Relaxed point defects in CuScO2 (R-3m)

Each is one defect in a periodic cell, named by the atoms that it adds and removes. Nearby atoms may have rearranged, and its site needn't be the most stable one. Unless it was free, the lattice is the bulk crystal's, which may come from another functional.

Sc in place of one Cu atom (Cu14O30Sc16, charge +1, atomic moments summing to 0.7 μB), loosely relaxed in r2SCAN:
60
Lattice="4.8236 -8.3547 0 -3.2157 -7.4264 5.677 -8.0393 -0.9283 -5.677" pbc="T T T"
Cu -4.773 -6.57 -5.648
O -3.222 -9.276 -3.85
O -4.823 -6.525 -3.819
O -6.451 -3.715 -3.839
Sc -4.847 -10.229 -2.86
Sc -4.837 -4.648 -2.875
Sc -1.608 -10.245 -2.774
Sc -6.442 -7.435 -2.823
Sc -8.044 -4.65 -2.825
Sc -3.223 -1.87 -2.805
Sc -3.246 -7.417 -2.704
O -6.435 -11.14 -1.815
O -3.246 -11.15 -1.814
O -4.856 -8.386 -1.798
O -1.598 -8.365 -1.82
O 1.591 -8.352 -1.823
O -8.097 -8.339 -1.834
O -9.659 -5.644 -1.822
O -6.436 -5.573 -1.82
O -0.03 -5.59 -1.844
O -3.223 -5.545 -1.823
O -4.83 -2.805 -1.802
O -1.614 -2.805 -1.809
Sc -5.859 -16.227 0
Cu -4.789 -13.75 -0.015
Cu -3.248 -11.177 0.005
Cu -0.01 -11.181 0.022
Cu -9.644 -11.061 0.014
Cu -6.414 -11.112 0.002
Cu -7.991 -8.453 -0.014
Cu -4.864 -8.399 0.02
Cu -1.58 -8.383 -0.009
Cu 1.547 -8.331 -0.002
Cu -0.012 -5.59 -0.029
Cu -6.427 -5.54 -0.002
Cu -3.228 -5.505 -0.01
Cu -1.646 -2.861 0.012
O -4.871 -13.963 1.796
O -1.616 -13.925 1.818
O -0.012 -11.155 1.845
O 3.199 -11.165 1.834
O -6.436 -11.133 1.817
O -3.221 -11.145 1.822
O -8.057 -8.376 1.811
O -4.839 -8.37 1.839
O -1.618 -8.404 1.801
O 1.587 -8.36 1.821
O -3.249 -5.554 1.802
O 0.025 -5.56 1.789
Sc -1.601 -6.507 2.633
Sc -3.224 -14.858 2.813
Sc -4.83 -12.072 2.818
Sc -3.229 -9.304 2.849
Sc -4.848 -6.499 2.819
Sc -1.619 -12.076 2.872
Sc 1.585 -12.078 2.865
Sc -0.014 -9.299 2.853
O -3.205 -7.416 3.84
O -0.014 -13.01 3.876
O -1.62 -10.215 3.868

One interstitial Cu atom (Cu33O64Sc32, charge +1), relaxed in r2SCAN:
129
Lattice="-12.8629 0 0 -6.4314 -11.1396 0 -6.4314 -3.7132 11.354" pbc="T T T"
Cu -12.865 -11.136 0.008
Cu -9.645 -11.136 0.008
Cu -4.824 -8.35 0.004
Cu -11.254 -8.33 0.012
Cu -16.079 -5.572 0.007
Cu -12.842 -5.58 0.012
Cu -9.667 -5.582 0.012
Cu -6.432 -5.572 0.007
Cu -14.467 -2.784 0.008
Cu -8.041 -2.783 0.007
Cu -4.824 -2.783 0.008
Cu -9.644 0 0.003
Cu -0.004 -0.001 0.003
O -19.299 -11.141 1.825
O -16.077 -11.14 1.825
O -12.863 -11.146 1.825
O -9.649 -11.145 1.826
O -17.687 -8.351 1.826
O -14.479 -8.358 1.811
O -8.033 -8.358 1.81
O -11.255 -8.329 1.836
O -16.086 -5.564 1.825
O -12.842 -5.58 1.836
O -9.668 -5.582 1.835
O -6.426 -5.564 1.825
O -14.477 -2.781 1.826
O -11.256 -2.775 1.81
O -8.032 -2.78 1.824
O -4.824 -2.784 1.828
Sc -20.903 -12.066 2.848
Sc -17.687 -12.066 2.836
Sc -14.472 -12.066 2.848
Sc -16.079 -9.283 2.837
Sc -12.865 -9.287 2.815
Sc -9.646 -9.287 2.817
Sc -6.432 -9.282 2.836
Sc -17.687 -6.499 2.849
Sc -14.477 -6.496 2.813
Sc -8.034 -6.496 2.815
Sc -12.867 -3.708 2.819
Sc -9.643 -3.709 2.812
Sc -11.256 -12.069 2.85
Sc -11.256 -6.498 2.906
Sc -6.43 -3.712 2.85
Sc -3.218 -3.711 2.85
O -17.687 -10.21 3.857
O -14.468 -10.205 3.86
O -11.255 -10.203 3.855
O -8.042 -10.206 3.86
O -16.073 -7.426 3.86
O -12.905 -7.449 3.857
O -9.607 -7.448 3.858
O -6.438 -7.426 3.86
O -14.465 -4.645 3.855
O -11.252 -4.594 3.857
O -8.046 -4.644 3.855
O -4.824 -4.642 3.863
O -12.861 -1.859 3.86
O -9.651 -1.861 3.859
O -6.433 -1.855 3.863
O -3.215 -1.855 3.863
Cu -17.694 -10.213 5.676
Cu -11.258 -10.205 5.677
Cu -8.046 -10.154 5.681
Cu -14.444 -10.14 5.679
Cu -13.173 -7.603 5.658
Cu -9.35 -7.595 5.659
Cu -16.004 -7.436 5.679
Cu -6.501 -7.44 5.679
Cu -14.471 -4.647 5.677
Cu -8.046 -4.641 5.677
Cu -4.823 -4.624 5.68
Cu -11.229 -4.291 5.657
Cu -12.818 -1.888 5.68
Cu -9.693 -1.912 5.679
Cu -6.418 -1.863 5.679
Cu -3.228 -1.863 5.68
Cu -11.262 -6.496 6.44
O -22.515 -12.998 7.5
O -19.287 -12.996 7.501
O -16.085 -12.998 7.499
O -12.858 -12.997 7.499
O -20.9 -10.204 7.501
O -17.687 -10.211 7.496
O -14.471 -10.202 7.499
O -11.254 -10.191 7.503
O -19.301 -7.43 7.499
O -16.072 -7.429 7.499
O -12.868 -7.428 7.489
O -9.642 -7.428 7.49
O -17.686 -4.634 7.499
O -14.454 -4.649 7.503
O -11.252 -4.632 7.488
O -8.056 -4.648 7.504
Sc -24.118 -13.923 8.536
Sc -20.909 -13.917 8.507
Sc -17.686 -13.899 8.536
Sc -14.463 -13.917 8.507
Sc -22.509 -11.147 8.507
Sc -19.292 -11.137 8.518
Sc -16.08 -11.137 8.513
Sc -12.863 -11.147 8.507
Sc -20.881 -8.366 8.536
Sc -17.686 -8.356 8.513
Sc -14.491 -8.365 8.536
Sc -19.286 -5.564 8.506
Sc -16.086 -5.564 8.507
Sc -11.254 -8.394 8.604
Sc -12.897 -5.547 8.603
Sc -9.612 -5.548 8.604
O -20.901 -12.066 9.525
O -17.685 -12.06 9.542
O -14.472 -12.065 9.523
O -11.254 -12.06 9.534
O -19.288 -9.284 9.542
O -16.084 -9.285 9.542
O -12.875 -9.289 9.542
O -9.635 -9.29 9.542
O -17.686 -6.499 9.524
O -14.483 -6.503 9.542
O -11.255 -6.496 9.535
O -8.025 -6.503 9.543
O -16.072 -3.715 9.533
O -12.863 -3.697 9.542
O -9.645 -3.696 9.543
O -6.438 -3.715 9.534
Cu -20.906 -12.069 11.348
Cu -14.469 -12.068 11.346
Cu -17.688 -6.495 11.346

Cu in place of one Sc atom (Cu33O64Sc31, charge -2), relaxed in r2SCAN:
128
Lattice="-12.8629 0 0 -6.4314 -11.1396 0 -6.4314 -3.7132 11.354" pbc="T T T"
Cu -14.528 -8.392 0.026
Cu -11.2 -8.386 0.02
Cu -9.646 -5.568 0.009
Cu -6.432 -5.566 0.001
Cu -3.218 -5.569 0.007
Cu -12.857 -5.502 0.021
Cu -8.037 -2.787 0.001
Cu -4.826 -2.786 0
Cu -6.431 -0.002 0.007
O -19.296 -11.139 1.813
O -16.073 -11.139 1.82
O -12.863 -11.139 1.831
O -9.653 -11.138 1.819
O -14.464 -8.35 1.847
O -11.261 -8.352 1.843
O -8.044 -8.35 1.82
O -17.683 -8.35 1.82
O -16.078 -5.57 1.83
O -12.863 -5.577 1.845
O -9.648 -5.569 1.832
O -6.432 -5.569 1.825
O -14.473 -2.79 1.819
O -11.254 -2.79 1.82
O -8.039 -2.786 1.825
O -4.825 -2.786 1.824
Sc -14.472 -12.065 2.839
Sc -11.254 -12.065 2.838
Sc -16.079 -9.283 2.838
Sc -12.863 -9.284 2.848
Sc -9.648 -9.283 2.839
Sc -6.432 -9.282 2.828
Sc -17.685 -6.5 2.838
Sc -14.471 -6.497 2.849
Sc -11.254 -6.497 2.847
Sc -8.041 -6.5 2.839
Sc -16.075 -3.713 2.838
Sc -12.863 -3.713 2.838
Sc -9.651 -3.713 2.84
Sc -6.432 -3.713 2.838
Sc -11.255 -0.929 2.827
Sc -1.61 -0.929 2.83
O -17.694 -10.215 3.829
O -8.034 -10.214 3.833
O -6.431 -7.427 3.846
O -9.648 -1.856 3.847
O -3.216 -1.857 3.846
O -12.863 -1.849 3.832
O -14.474 -10.216 3.857
O -11.251 -10.216 3.857
O -16.084 -7.427 3.857
O -12.861 -7.426 3.864
O -9.642 -7.427 3.858
O -14.472 -4.636 3.857
O -11.254 -4.636 3.858
O -8.038 -4.641 3.853
O -4.824 -4.641 3.852
O -6.431 -1.858 3.852
Cu -17.631 -10.17 5.65
Cu -14.481 -10.212 5.682
Cu -11.244 -10.212 5.682
Cu -8.094 -10.178 5.657
Cu -16.085 -7.436 5.681
Cu -12.862 -7.426 5.685
Cu -9.641 -7.436 5.683
Cu -6.432 -7.425 5.67
Cu -14.464 -4.629 5.682
Cu -11.262 -4.63 5.684
Cu -8.037 -4.64 5.677
Cu -4.827 -4.639 5.676
Cu -12.87 -1.926 5.654
Cu -9.646 -1.858 5.671
Cu -6.432 -1.86 5.676
Cu -3.218 -1.859 5.669
O -19.299 -13.13 7.446
O -21.009 -10.152 7.45
O -17.564 -10.137 7.44
O -22.522 -13.003 7.482
O -16.071 -13.001 7.484
O -12.864 -13.002 7.493
O -14.457 -10.209 7.499
O -11.268 -10.21 7.499
O -19.295 -7.414 7.483
O -16.069 -7.414 7.499
O -12.863 -7.427 7.502
O -9.655 -7.417 7.501
O -14.476 -4.654 7.5
O -11.251 -4.653 7.502
O -17.693 -4.638 7.493
O -8.035 -4.638 7.494
Sc -24.106 -13.917 8.523
Sc -20.874 -13.872 8.518
Sc -17.72 -13.869 8.517
Sc -14.484 -13.916 8.523
Sc -22.448 -11.142 8.517
Cu -19.294 -11.15 8.493
Sc -16.142 -11.137 8.515
Sc -12.863 -11.139 8.516
Sc -20.869 -8.41 8.517
Sc -17.716 -8.407 8.516
Sc -14.484 -8.362 8.508
Sc -11.242 -8.363 8.508
Sc -19.294 -5.584 8.523
Sc -16.079 -5.57 8.515
Sc -12.864 -5.556 8.508
Sc -9.648 -5.57 8.516
O -14.459 -12.069 9.532
O -11.27 -12.07 9.532
O -16.068 -9.276 9.549
O -12.863 -9.277 9.538
O -9.657 -9.278 9.547
O -17.682 -6.485 9.531
O -14.465 -6.501 9.538
O -11.26 -6.501 9.537
O -8.044 -6.487 9.53
O -16.089 -3.726 9.532
O -12.864 -3.726 9.548
O -9.641 -3.722 9.53
O -6.432 -3.713 9.529
O -21.024 -12.14 9.59
O -17.583 -12.125 9.581
O -19.291 -9.151 9.584
Cu -22.504 -14.843 11.35
Cu -16.086 -14.843 11.348
Cu -24.106 -12.067 11.349
Cu -14.484 -12.066 11.349
Cu -20.896 -6.509 11.348
Cu -17.693 -6.51 11.349
Cu -6.433 -3.713 11.346
